Relaxed crystal structures

Eu2PdTl (P4/mmm), relaxed in r2SCAN:
{"group": "P4/mmm", "cell": {"a": 3.66, "c": 8.066}, "sites": [["Eu", "2g", 0, 0, 0.2213], ["Pd", "1c", 0.5, 0.5, 0], ["Tl", "1d", 0.5, 0.5, 0.5]]}

Eu2IrPd (Fm-3m), relaxed in r2SCAN:
{"group": "Fm-3m", "cell": {"a": 7.059}, "sites": [["Eu", "8c", 0.25, 0.25, 0.25], ["Pd", "4a", 0, 0, 0], ["Ir", "4b", 0.5, 0.5, 0.5]]}

Eu2RhPd (Fm-3m), relaxed in r2SCAN:
{"group": "Fm-3m", "cell": {"a": 7.087}, "sites": [["Eu", "8c", 0.25, 0.25, 0.25], ["Pd", "4a", 0, 0, 0], ["Rh", "4b", 0.5, 0.5, 0.5]]}

Eu2RhPd (Amm2), relaxed in r2SCAN:
{"group": "Amm2", "cell": {"a": 4.241, "b": 4.062, "c": 10.966}, "sites": [["Eu", "2a", 0, 0, 0.138], ["Eu", "2b", 0.5, 0, 0.8543], ["Rh", "2a", 0, 0, 0.4109], ["Pd", "2b", 0.5, 0, 0.5703]]}

Eu2RuGe (Amm2), relaxed in r2SCAN:
{"group": "Amm2", "cell": {"a": 4.182, "b": 4.401, "c": 10.962}, "sites": [["Eu", "2a", 0, 0, 0.138], ["Eu", "2b", 0.5, 0, 0.852], ["Ru", "2a", 0, 0, 0.4399], ["Ge", "2b", 0.5, 0, 0.5534]]}

Eu2IrPt (Amm2), relaxed in r2SCAN:
{"group": "Amm2", "cell": {"a": 4.274, "b": 4.111, "c": 10.791}, "sites": [["Eu", "2a", 0, 0, 0.138], ["Eu", "2b", 0.5, 0, 0.8508], ["Ir", "2a", 0, 0, 0.4196], ["Pt", "2b", 0.5, 0, 0.5679]]}

Eu2SbAs (R-3m), relaxed in r2SCAN:
{"group": "R-3m", "cell": {"a": 4.31, "c": 22.775}, "sites": [["Eu", "6c", 0, 0, 0.2586], ["As", "3a", 0, 0, 0], ["Sb", "3b", 0, 0, 0.5]]}

Eu2BiAs (R-3m), relaxed in r2SCAN:
{"group": "R-3m", "cell": {"a": 4.288, "c": 23.877}, "sites": [["Eu", "6c", 0, 0, 0.2624], ["As", "3a", 0, 0, 0], ["Bi", "3b", 0, 0, 0.5]]}

Eu2BiAs (P63/mmc), relaxed in r2SCAN:
{"group": "P6_3/mmc", "cell": {"a": 4.274, "c": 16.17}, "sites": [["Eu", "4f", "1/3", "2/3", 0.1046], ["As", "2a", 0, 0, 0], ["Bi", "2d", "1/3", "2/3", 0.75]]}

Eu2NiRh (Amm2), relaxed in r2SCAN:
{"group": "Amm2", "cell": {"a": 4.218, "b": 4.318, "c": 10.335}, "sites": [["Eu", "2a", 0, 0, 0.138], ["Eu", "2b", 0.5, 0, 0.8481], ["Rh", "2a", 0, 0, 0.4423], ["Ni", "2b", 0.5, 0, 0.5473]]}

Eu2RhPd (Amm2), relaxed in PBE:
{"group": "Amm2", "cell": {"a": 4.299, "b": 4.083, "c": 10.948}, "sites": [["Eu", "2a", 0, 0, 0.138], ["Eu", "2b", 0.5, 0, 0.8559], ["Rh", "2a", 0, 0, 0.4138], ["Pd", "2b", 0.5, 0, 0.572]]}

Eu2RhPd (Pmma), relaxed in r2SCAN:
{"group": "Pmma", "cell": {"a": 4.314, "b": 4.175, "c": 10.805}, "sites": [["Eu", "2e", 0.25, 0, 0.147], ["Eu", "2f", 0.25, 0.5, 0.6375], ["Rh", "2e", 0.25, 0, 0.437], ["Pd", "2f", 0.25, 0.5, 0.9217]]}

Eu2RhPd (P21/m), relaxed in r2SCAN:
{"group": "P2_1/m", "cell": {"a": 7.844, "b": 4.442, "c": 5.713, "beta": 92.17}, "sites": [["Eu", "2e", 0.1819, 0.25, 0.1128], ["Eu", "2e", 0.6772, 0.25, 0.378], ["Rh", "2e", 0.0277, 0.25, 0.5859], ["Pd", "2e", 0.5387, 0.25, 0.8654]]}
